Relaxed surfaces of NbV3Cr4Al4 (P-3m1)

Miller indices refer to the conventional cell with roughly a = 4.3 Å, c = 10.7 Å. A slab's termination, or an adsorbate's site, needn't be the most stable one. Unless it was free, the lattice is the bulk crystal's, which may come from another functional.

A (01-14) slab (40 Al, 40 Cr, 10 Nb and 30 V atoms), relaxed in r2SCAN:
120
Lattice="4.3511 0 0 0 36.9853 0 0 0 23.6914" pbc="T T F"
Al 2.176 6.102 7.285
Al 2.176 12.264 7.34
Al 2.176 15.458 7.343
Al 2.176 24.595 7.285
Al 2.176 30.757 7.342
Al 2.176 33.951 7.347
Al 2.176 3.034 7.511
Nb 2.176 9.16 7.473
Cr 0 10.757 7.459
V 0 13.874 7.544
Al 2.176 21.528 7.509
Nb 2.176 27.654 7.475
Cr 0 29.251 7.461
V 0 32.367 7.545
V 2.176 0.088 7.624
Cr 0 1.659 7.554
V 0 4.602 7.596
Cr 0 7.535 7.599
Cr 0 16.925 7.635
V 2.176 18.581 7.622
Cr 0 20.151 7.554
V 0 23.095 7.597
Cr 0 26.029 7.601
Cr 0 35.419 7.636
Al 0 0.095 9.639
V 2.176 7.621 9.581
Al 0 9.18 9.598
Cr 2.176 10.671 9.607
Nb 0 12.277 9.608
Cr 2.176 13.872 9.572
Al 0 18.588 9.638
V 2.176 26.114 9.582
Al 0 27.673 9.599
Cr 2.176 29.165 9.609
Nb 0 30.771 9.61
Cr 2.176 32.365 9.574
Cr 2.176 1.527 9.739
V 0 3.084 9.72
Cr 2.176 4.617 9.65
Al 0 15.346 9.725
V 2.176 16.927 9.687
Cr 2.176 20.02 9.736
V 0 21.577 9.719
Cr 2.176 23.11 9.65
Al 0 33.84 9.728
V 2.176 35.42 9.691
Al 0 6.043 9.796
Al 0 24.536 9.796
Al 2.176 3.115 11.822
V 2.176 6.11 11.846
Cr 0 7.674 11.772
V 0 10.724 11.757
Al 2.176 12.256 11.772
Nb 2.176 15.356 11.844
Cr 0 16.971 11.793
Al 2.176 21.607 11.821
V 2.176 24.602 11.846
Cr 0 26.167 11.773
V 0 29.217 11.759
Al 2.176 30.749 11.775
Nb 2.176 33.849 11.847
Cr 0 35.464 11.796
V 0 1.496 11.934
Cr 0 4.545 11.919
Al 2.176 9.104 11.869
Cr 0 13.741 11.895
Al 2.176 18.455 11.916
V 0 19.988 11.932
Cr 0 23.037 11.918
Al 2.176 27.598 11.87
Cr 0 32.234 11.898
Al 2.176 36.949 11.92
Al 0 6.177 13.896
Al 0 24.669 13.895
Cr 2.176 7.602 14.041
V 0 9.135 13.971
Cr 2.176 10.692 13.952
V 2.176 13.785 14
Al 0 15.365 13.964
Cr 2.176 26.095 14.041
V 0 27.627 13.972
Cr 2.176 29.185 13.955
V 2.176 32.278 14.004
Al 0 33.859 13.966
Cr 2.176 1.549 14.085
Al 0 3.04 14.094
V 2.176 4.599 14.11
Al 0 12.124 14.052
Cr 2.176 16.84 14.117
Nb 0 18.433 14.081
Cr 2.176 20.04 14.083
Al 0 21.532 14.092
V 2.176 23.091 14.109
Al 0 30.617 14.054
Cr 2.176 35.333 14.12
Nb 0 36.928 14.084
Cr 0 4.684 16.092
V 0 7.617 16.096
Cr 0 10.561 16.137
V 2.176 12.131 16.067
Cr 0 13.786 16.055
V 0 16.838 16.146
Cr 0 23.176 16.091
V 0 26.11 16.094
Cr 0 29.054 16.138
V 2.176 30.624 16.069
Cr 0 32.28 16.057
V 0 35.331 16.148
Cr 0 1.463 16.232
Nb 2.176 3.059 16.218
Al 2.176 9.185 16.18
Cr 0 19.954 16.23
Nb 2.176 21.551 16.217
Al 2.176 27.677 16.182
Al 2.176 15.254 16.345
Al 2.176 18.448 16.35
Al 2.176 33.747 16.348
Al 2.176 6.118 16.407
Al 2.176 24.609 16.407
Al 2.176 36.941 16.352

A (11-20) slab (40 Al, 40 Cr, 10 Nb and 30 V atoms), relaxed in r2SCAN:
120
Lattice="7.5362 0 0 0 21.4288 0 0 0 23.4821" pbc="T T F"
Nb 0 0 7.201
Al 5.034 1.742 7.242
Al 2.502 8.972 7.242
Nb 0 10.714 7.201
Al 5.034 12.456 7.242
Al 2.502 19.687 7.242
Cr 2.466 0.916 7.428
V 7.532 2.6 7.438
Al 2.51 3.566 7.385
Al 5.026 7.148 7.385
V 0.004 8.114 7.438
Cr 5.07 9.799 7.428
Cr 2.467 11.63 7.428
V 7.532 13.314 7.437
Al 2.51 14.281 7.386
Al 5.027 17.862 7.386
V 0.004 18.829 7.437
Cr 5.07 20.513 7.428
Cr 5.048 4.442 7.451
Cr 2.488 6.272 7.451
Cr 5.048 15.157 7.451
Cr 2.488 16.987 7.451
V 0 5.357 7.587
V 0 16.072 7.587
Nb 3.768 0 9.542
Cr 6.291 0.963 9.532
Cr 1.245 9.751 9.532
Nb 3.768 10.714 9.542
Cr 6.291 11.678 9.532
Cr 1.245 20.466 9.532
Al 1.259 1.753 9.563
V 3.799 2.609 9.576
Al 6.297 3.662 9.576
Cr 1.258 4.418 9.582
V 3.768 5.357 9.554
Cr 6.278 6.297 9.582
Al 1.239 7.052 9.576
V 3.738 8.105 9.576
Al 6.277 8.961 9.563
Al 1.259 12.468 9.562
V 3.799 13.324 9.576
Al 6.297 14.376 9.575
Cr 1.258 15.132 9.582
V 3.768 16.072 9.554
Cr 6.278 17.011 9.582
Al 1.239 17.767 9.575
V 3.738 18.82 9.576
Al 6.277 19.676 9.562
Nb 0 0 11.741
Cr 2.516 0.991 11.741
Al 5.044 1.738 11.741
V 0.019 2.646 11.741
Al 2.532 3.687 11.741
Cr 5.033 4.401 11.741
V 0 5.357 11.741
Cr 2.504 6.313 11.741
Al 5.005 7.028 11.741
V 7.517 8.069 11.741
Al 2.492 8.976 11.741
Cr 5.02 9.723 11.741
Nb 0 10.714 11.741
Cr 2.516 11.706 11.741
Al 5.044 12.453 11.741
V 0.019 13.36 11.741
Al 2.532 14.401 11.741
Cr 5.033 15.115 11.741
V 0 16.072 11.741
Cr 2.504 17.028 11.741
Al 5.005 17.742 11.741
V 7.517 18.783 11.741
Al 2.492 19.69 11.741
Cr 5.02 20.438 11.741
Nb 3.768 0 13.94
Al 1.259 1.753 13.919
V 3.799 2.609 13.906
Al 6.297 3.662 13.907
Cr 1.258 4.418 13.9
V 3.768 5.357 13.928
Cr 6.278 6.297 13.9
Al 1.239 7.052 13.907
V 3.738 8.105 13.906
Al 6.277 8.961 13.919
Nb 3.768 10.714 13.94
Al 1.259 12.468 13.92
V 3.799 13.324 13.906
Al 6.297 14.376 13.907
Cr 1.258 15.132 13.9
V 3.768 16.072 13.928
Cr 6.278 17.011 13.9
Al 1.239 17.767 13.907
V 3.738 18.82 13.906
Al 6.277 19.676 13.92
Cr 6.291 0.963 13.95
Cr 1.245 9.751 13.95
Cr 6.291 11.678 13.95
Cr 1.245 20.466 13.95
V 0 5.357 15.895
V 0 16.072 15.895
V 7.532 2.6 16.044
Cr 5.048 4.442 16.031
Cr 2.488 6.272 16.031
V 0.004 8.114 16.044
V 7.532 13.314 16.045
Cr 5.048 15.157 16.031
Cr 2.488 16.987 16.031
V 0.004 18.829 16.045
Cr 2.466 0.916 16.054
Al 2.51 3.566 16.097
Al 5.026 7.148 16.097
Cr 5.07 9.799 16.054
Cr 2.467 11.63 16.054
Al 2.51 14.281 16.097
Al 5.027 17.862 16.097
Cr 5.07 20.513 16.054
Al 5.034 1.742 16.24
Al 2.502 8.972 16.24
Al 5.034 12.456 16.24
Al 2.502 19.687 16.24
Nb 0 0 16.281
Nb 0 10.714 16.281

A (0001) slab (16 Al, 16 Cr, 4 Nb and 12 V atoms, net moment 1.8 μB), relaxed in r2SCAN with the first 30 atoms held:
48
Lattice="4.3511 0 0 0 7.5362 0 0 0 36.2088" pbc="T T F"
Al 2.176 1.256 11.795
Al 0 5.024 11.795
V 0 0 12.825
V 2.176 3.768 12.825
Al 0 2.512 13.708
Al 2.176 6.28 13.708
Cr 2.176 1.256 14.51
Cr 0 5.024 14.51
Nb 0 0 15.451
Nb 2.176 3.768 15.451
Cr 0 2.512 16.449
Cr 2.176 6.28 16.449
Al 2.176 1.256 17.218
Al 0 5.024 17.218
V 0 0 18.097
V 2.176 3.768 18.097
Al 0 2.512 19.146
Al 2.176 6.28 19.146
Cr 2.176 1.256 19.883
Cr 0 5.024 19.883
V 0 0 20.822
V 2.176 3.768 20.822
Cr 0 2.512 21.762
Cr 2.176 6.28 21.762
Al 2.176 1.256 22.498
Al 0 5.024 22.498
V 0 0 23.547
V 2.176 3.768 23.547
Al 0 2.512 24.426
Al 2.176 6.28 24.426
V 0 0.034 7.731
Al 2.176 6.113 8.419
Al 0 2.63 8.468
Cr 2.176 1.177 9.103
Cr 0 5.106 9.24
V 2.176 3.775 10.041
V 0 7.535 10.161
Cr 0 2.522 11.041
Cr 2.176 6.272 11.071
Cr 2.176 1.245 25.164
Cr 0 5.037 25.187
Nb 2.176 3.75 26.183
Nb 0 0.013 26.334
Cr 2.176 6.229 27.074
Cr 0 2.581 27.278
Al 2.176 1.132 27.908
Al 0 5.195 27.937
V 2.176 3.738 28.633

A (10-10) slab (24 Al, 24 Cr, 6 Nb and 18 V atoms), relaxed in r2SCAN:
72
Lattice="4.3511 0 0 0 21.4288 0 0 0 24.8283" pbc="T T F"
Al 0 1.601 7.357
Cr 0 9.629 7.355
Al 0 12.315 7.357
Cr 0 20.344 7.355
Cr 0 4.284 7.489
Al 0 6.987 7.521
Cr 0 14.998 7.489
Al 0 17.701 7.521
Nb 2.176 0.062 8.51
V 2.176 8.166 8.543
Nb 2.176 10.776 8.511
V 2.176 18.88 8.543
V 2.176 2.675 8.575
V 2.176 13.388 8.576
V 2.176 5.355 8.777
V 2.176 16.07 8.777
Cr 0 0.934 9.925
Al 0 8.935 9.871
Cr 0 11.649 9.926
Al 0 19.649 9.871
Al 0 3.626 9.973
Cr 0 6.254 9.962
Al 0 14.341 9.973
Cr 0 16.969 9.961
Al 2.176 1.771 11.129
Al 2.176 7.06 11.126
Cr 2.176 9.752 11.139
Al 2.176 12.485 11.13
Al 2.176 17.775 11.125
Cr 2.176 20.467 11.138
Cr 2.176 4.432 11.182
Cr 2.176 15.146 11.181
Nb 0 0 12.414
V 0 2.619 12.439
V 0 5.357 12.414
V 0 8.095 12.389
Nb 0 10.714 12.415
V 0 13.333 12.44
V 0 16.072 12.414
V 0 18.81 12.388
Cr 2.176 6.283 13.647
Cr 2.176 16.997 13.647
Cr 2.176 0.962 13.69
Al 2.176 3.654 13.703
Al 2.176 8.943 13.7
Cr 2.176 11.677 13.69
Al 2.176 14.368 13.703
Al 2.176 19.658 13.699
Cr 0 4.46 14.867
Al 0 7.088 14.856
Cr 0 9.781 14.903
Cr 0 15.174 14.868
Al 0 17.802 14.855
Cr 0 20.495 14.902
Al 0 1.78 14.958
Al 0 12.494 14.958
V 2.176 5.36 16.051
V 2.176 16.074 16.051
V 2.176 2.549 16.285
V 2.176 8.04 16.254
Nb 2.176 10.652 16.319
V 2.176 13.263 16.285
V 2.176 18.755 16.252
Nb 2.176 21.367 16.318
Al 0 3.728 17.307
Cr 0 6.43 17.339
Al 0 14.442 17.308
Cr 0 17.145 17.34
Cr 0 1.085 17.473
Al 0 9.114 17.472
Cr 0 11.799 17.474
Al 0 19.829 17.471

A (10-12) slab (32 Al, 32 Cr, 8 Nb and 24 V atoms), relaxed in r2SCAN with the first 48 atoms held:
96
Lattice="4.3511 0 0 0 26.1988 0 0 0 25.6827" pbc="T T F"
Cr 0 2.174 10.502
Cr 2.176 4.422 10.547
V 0 6.605 10.547
Cr 2.176 8.705 10.489
V 2.176 13.085 10.498
Cr 0 15.268 10.498
Cr 2.176 21.781 10.472
V 2.176 26.19 10.502
Cr 0 11.014 10.577
Cr 2.176 17.527 10.551
V 0 19.71 10.551
Cr 0 24.09 10.56
Al 0 4.317 12.009
Al 2.176 10.92 12.047
Al 0 17.407 12.003
Al 2.176 24.023 12.049
Al 0 0.111 12.122
V 2.176 2.214 12.066
Al 2.176 6.604 12.082
Nb 0 8.752 12.058
Al 0 13.22 12.129
V 2.176 15.313 12.066
Al 2.176 19.707 12.084
Nb 0 21.874 12.073
Cr 2.176 0.006 13.584
Cr 0 2.254 13.629
V 2.176 4.437 13.629
Cr 0 6.537 13.571
V 0 10.917 13.58
Cr 2.176 13.1 13.58
Cr 0 15.359 13.633
V 2.176 17.542 13.633
Cr 0 19.613 13.554
Cr 2.176 21.922 13.642
V 0 24.022 13.584
Cr 2.176 8.846 13.659
V 0 0.046 15.148
Al 2.176 2.149 15.091
Nb 2.176 6.585 15.14
Al 0 8.752 15.129
V 0 13.146 15.148
Al 2.176 15.239 15.085
Al 0 21.855 15.131
Al 0 4.436 15.164
Al 2.176 11.052 15.211
Al 0 17.539 15.167
Nb 2.176 19.706 15.156
Al 2.176 24.142 15.204
Cr 2.176 4.196 7.326
Cr 0 10.93 7.327
Cr 2.176 17.291 7.324
Cr 0 24.027 7.332
Cr 2.176 0.186 7.436
V 0 2.263 7.434
Cr 2.176 13.289 7.432
V 0 15.365 7.436
Cr 0 6.542 7.463
V 2.176 8.804 7.489
Cr 0 19.636 7.455
V 2.176 21.897 7.481
Al 0 0.019 8.932
Al 2.176 6.446 8.905
Nb 2.176 10.986 8.934
Al 0 13.119 8.927
Al 2.176 19.537 8.899
Nb 2.176 24.08 8.931
V 0 4.351 9.012
Al 0 8.786 8.975
V 0 17.453 9.012
Al 0 21.876 8.964
Al 2.176 2.271 9.066
Al 2.176 15.372 9.069
V 2.176 8.822 16.64
V 2.176 21.925 16.648
Cr 2.176 0.064 16.679
V 0 2.26 16.66
Cr 2.176 4.403 16.692
Cr 0 6.552 16.703
Cr 0 10.968 16.666
Cr 2.176 13.164 16.682
V 0 15.361 16.658
Cr 2.176 17.507 16.693
Cr 0 19.66 16.71
Cr 0 24.07 16.663
Al 0 0.026 18.037
Al 2.176 6.624 18.032
Al 0 8.745 18.048
V 2.176 11.108 18.023
Al 0 13.126 18.038
Al 2.176 19.726 18.04
V 2.176 24.211 18.023
Al 2.176 2.232 18.097
Nb 0 4.474 18.073
Al 2.176 15.334 18.097
Nb 0 17.579 18.074
Al 0 21.852 18.056

A (01-13) slab (32 Al, 32 Cr, 8 Nb and 24 V atoms, net moment 0.1 μB), relaxed in r2SCAN with the first 40 atoms held:
96
Lattice="4.3511 0 0 0 31.1504 0 0 0 24.9664" pbc="T T F"
V 0 3.659 10.415
V 2.176 19.229 10.42
Al 2.176 5.175 10.64
Al 0 20.748 10.643
Cr 0 6.616 10.946
Cr 2.176 22.211 10.925
Nb 2.176 8.214 11.086
Nb 0 23.77 11.106
Cr 2.176 25.368 11.246
Cr 0 9.773 11.267
Al 2.176 11.236 11.549
Al 0 26.809 11.552
V 0 12.755 11.772
V 2.176 28.326 11.778
Al 2.176 14.376 11.889
Al 0 29.959 11.881
Cr 2.176 0.227 12.21
Cr 0 15.807 12.205
V 0 1.784 12.392
V 2.176 17.36 12.392
Cr 2.176 3.342 12.574
Cr 0 18.913 12.579
Al 0 4.761 12.904
Al 2.176 20.344 12.895
V 2.176 6.394 13.007
V 0 21.964 13.012
Al 0 7.91 13.232
Al 2.176 23.483 13.235
Cr 2.176 9.351 13.538
Cr 0 24.946 13.517
Nb 0 10.949 13.678
Nb 2.176 26.505 13.698
Cr 0 28.103 13.838
Cr 2.176 12.508 13.859
Al 0 13.971 14.141
Al 2.176 29.544 14.144
V 2.176 15.49 14.365
V 0 31.06 14.37
Al 2.176 1.543 14.473
Al 0 17.11 14.481
Cr 0 13.667 7.479
Cr 2.176 29.246 7.475
Al 2.176 15.115 7.685
Al 0 30.693 7.681
Al 0 2.511 7.888
Al 2.176 18.082 7.894
V 2.176 0.994 7.969
V 0 16.568 7.966
Cr 2.176 3.853 8.428
Cr 0 19.428 8.429
Nb 0 5.463 8.551
Nb 2.176 21.038 8.551
Cr 2.176 7.018 8.732
Cr 0 22.593 8.741
Al 0 8.484 8.838
Al 2.176 24.06 8.831
V 2.176 10.026 9.216
V 0 25.595 9.225
Al 0 11.608 9.28
Al 2.176 27.189 9.274
Cr 2.176 13.062 9.598
Cr 0 28.638 9.594
V 0 14.678 9.798
V 2.176 30.251 9.797
Cr 0 0.671 10.017
Cr 2.176 16.243 10.021
Al 2.176 2.055 10.373
Al 0 17.63 10.371
Cr 0 2.939 14.81
Cr 2.176 18.514 14.806
V 2.176 4.476 14.909
V 0 20.048 14.909
Cr 0 6.076 15.165
Cr 2.176 21.65 15.163
V 0 9.15 15.53
V 2.176 24.719 15.538
Al 2.176 7.531 15.568
Al 0 23.109 15.563
Al 2.176 10.643 16.002
Cr 0 12.11 16.044
Al 0 26.22 15.994
Cr 2.176 27.686 16.054
Nb 2.176 13.678 16.235
Nb 0 29.253 16.234
Cr 0 15.281 16.375
Cr 2.176 30.86 16.373
V 2.176 2.621 16.832
V 0 18.196 16.836
Al 0 1.075 16.88
Al 2.176 16.651 16.876
Al 0 4.16 17.155
Cr 2.176 5.464 17.175
Al 2.176 19.734 17.152
Cr 0 21.037 17.172
V 0 6.992 17.372
V 2.176 22.563 17.373

A (10-13) slab (32 Al, 32 Cr, 8 Nb and 24 V atoms, net moment 0.7 μB), relaxed in r2SCAN with the first 38 atoms held:
96
Lattice="4.3511 0 0 0 31.1504 0 0 0 25.8618" pbc="T T F"
V 2.176 11.916 10.957
V 0 27.497 10.963
Al 2.176 5.25 11.228
Al 0 20.828 11.231
Cr 0 14.056 11.389
Cr 2.176 29.636 11.394
Nb 0 7.361 11.629
Nb 2.176 22.955 11.649
Cr 0 0.68 11.884
Cr 2.176 16.26 11.889
Al 2.176 9.488 12.047
Al 0 25.066 12.05
V 2.176 2.82 12.315
V 0 18.4 12.32
Al 0 11.726 12.582
Al 2.176 27.294 12.574
Cr 0 4.89 12.674
Cr 2.176 20.446 12.653
V 2.176 13.791 12.935
V 0 29.366 12.935
Cr 2.176 7.136 13.217
Cr 0 22.691 13.196
Al 2.176 0.288 13.296
Al 0 15.855 13.288
V 0 9.181 13.55
V 2.176 24.762 13.555
Al 0 2.516 13.82
Al 2.176 18.093 13.823
Cr 2.176 11.321 13.981
Cr 0 26.901 13.986
Nb 2.176 4.626 14.221
Nb 0 20.22 14.241
Cr 0 13.525 14.481
Cr 2.176 29.096 14.476
Al 0 6.753 14.639
Al 2.176 22.331 14.642
V 0 0.085 14.907
V 2.176 15.665 14.913
Al 2.176 1.691 7.489
V 0 3.534 7.897
Cr 2.176 12.866 8.044
Cr 0 28.463 8.013
Al 2.176 5.766 8.245
V 2.176 30.313 8.427
V 0 14.731 8.472
Al 0 8.043 8.683
Cr 2.176 16.651 8.669
Al 2.176 23.828 8.702
Cr 0 1.141 8.768
Nb 2.176 10.163 9.041
Nb 0 25.803 9.042
Cr 2.176 3.427 9.302
Al 0 12.15 9.318
Cr 0 18.952 9.27
Al 2.176 27.766 9.326
V 0 5.574 9.742
V 2.176 21.192 9.724
Cr 0 23.173 10.017
Cr 2.176 7.618 10.097
Al 2.176 14.462 10.063
Al 0 30.044 10.06
V 2.176 0.928 10.383
V 0 16.509 10.374
Cr 0 9.866 10.606
Al 0 2.989 10.69
Al 2.176 18.569 10.67
Cr 2.176 25.5 10.668
Al 2.176 9.017 15.185
Cr 0 17.658 15.201
Al 0 24.585 15.195
Cr 2.176 2.162 15.317
V 0 11.073 15.486
V 2.176 26.652 15.496
Cr 0 4.392 15.739
Al 2.176 13.111 15.809
Al 0 28.694 15.807
Cr 2.176 19.991 15.866
V 2.176 6.428 16.117
V 0 21.971 16.158
Al 0 15.392 16.548
Al 2.176 30.996 16.542
Cr 0 8.569 16.573
Cr 2.176 24.211 16.598
Nb 0 1.816 16.818
Nb 2.176 17.356 16.834
Cr 2.176 10.863 17.105
Al 2.176 4.004 17.203
Al 0 19.329 17.175
Cr 0 26.506 17.199
V 0 12.84 17.439
V 2.176 28.421 17.405
Al 0 6.219 17.616
Cr 0 30.276 17.826
Cr 2.176 14.692 17.859
V 2.176 8.474 17.985
Al 0 10.314 18.382

A (11-21) slab (40 Al, 40 Cr, 10 Nb and 30 V atoms, net moment 3 μB), relaxed in r2SCAN:
120
Lattice="7.5362 0 0 0 21.8661 0 0 0 26.1377" pbc="T T F"
Al 2.173 20.057 7.54
Cr 4.721 20.861 7.602
Nb 7.313 21.825 7.799
Cr 2.329 0.781 7.983
Al 4.92 1.683 7.974
V 7.456 2.535 8.324
Al 2.488 3.439 8.442
V 3.318 13.396 8.406
Al 6.075 14.395 8.56
Cr 5.028 4.291 8.693
Cr 1.099 15.167 8.781
V 7.531 5.195 8.992
Cr 2.499 6.114 9.023
Cr 6.175 17.054 9.045
Al 5.047 6.975 9.116
V 3.639 16.121 9.071
Al 1.249 17.885 9.141
Al 2.559 8.829 9.321
V 0.058 7.936 9.352
V 3.743 18.866 9.374
Al 6.293 19.7 9.449
Nb 0.104 10.517 9.619
Cr 5.121 9.58 9.657
Cr 1.209 20.512 9.883
Nb 3.742 21.429 9.919
Cr 6.284 0.465 10.034
Cr 2.578 11.455 10.024
Al 5.108 12.234 10.047
V 0.122 13.021 10.236
Al 1.211 1.288 10.27
V 3.76 2.112 10.445
Al 6.279 3.123 10.639
Al 2.472 14.107 10.724
Cr 1.251 3.879 10.77
Cr 4.947 14.826 10.807
V 3.764 4.808 10.925
V 7.484 15.756 10.973
Cr 6.285 5.718 11.122
Cr 2.451 16.682 11.192
Al 1.257 6.463 11.256
Al 4.963 17.401 11.316
V 3.758 7.516 11.459
V 7.49 18.445 11.507
Al 6.308 8.338 11.595
Cr 1.282 9.133 11.713
Al 2.479 19.276 11.739
Nb 3.798 10.081 11.929
Cr 5.006 20.02 11.852
Cr 6.333 11.013 12.059
Nb 7.481 21.016 12.085
Cr 2.484 0.091 12.257
Al 1.294 11.816 12.287
Al 5.031 0.829 12.372
V 3.838 12.657 12.486
V -0.001 1.738 12.585
Al 6.352 13.637 12.646
Al 2.515 2.745 12.765
Cr 5.02 3.443 12.894
Cr 1.25 14.43 12.933
V 0 4.384 13.069
V 3.768 15.317 13.069
Cr 2.517 5.325 13.244
Cr 6.287 16.205 13.205
Al 5.021 6.024 13.373
Al 1.185 16.997 13.492
V 0.001 7.03 13.553
V 3.698 17.978 13.652
Al 2.506 7.94 13.766
Cr 5.052 8.677 13.881
Al 6.242 18.818 13.85
Nb 0.055 9.619 14.052
Cr 1.204 19.622 14.079
Nb 3.739 20.554 14.208
Cr 2.53 10.614 14.286
Al 5.057 11.358 14.399
Cr 6.254 21.501 14.425
Al 1.228 0.431 14.543
V 0.046 12.19 14.631
V 3.778 1.253 14.679
Al 2.573 13.234 14.822
Al 6.279 2.305 14.882
Cr 5.086 13.953 14.945
Cr 1.251 3.051 15.016
V 3.772 3.961 15.213
V 0.053 14.878 15.165
Cr 2.589 15.808 15.33
Cr 6.285 4.889 15.368
Al 5.064 16.528 15.414
Al 1.258 5.646 15.499
V 3.776 6.656 15.693
Al 6.325 7.48 15.867
V 7.414 17.614 15.902
Cr 1.252 8.303 16.104
Al 2.429 18.401 16.091
Cr 4.958 19.18 16.114
Nb 3.795 9.205 16.219
Cr 6.328 10.123 16.255
Nb 7.432 20.117 16.519
Cr 2.415 21.054 16.481
Al 1.243 10.934 16.689
V 7.478 0.833 16.786
V 3.793 11.769 16.764
Al 4.977 21.805 16.817
Al 2.489 1.793 17.022
Al 6.287 12.749 16.997
Cr 5.037 2.654 17.114
V 0.005 3.574 17.146
Cr 1.362 13.581 17.093
V 3.897 14.514 17.066
Cr 2.508 4.477 17.444
Cr 6.437 15.467 17.356
Al 1.461 16.239 17.578
Al 5.048 5.33 17.695
V 4.219 17.239 17.732
V 0.08 6.233 17.814
Al 2.616 7.086 18.163
Cr 5.207 7.987 18.155
Nb 0.223 8.81 18.339
Cr 2.816 9.773 18.535
Al 5.363 10.578 18.597
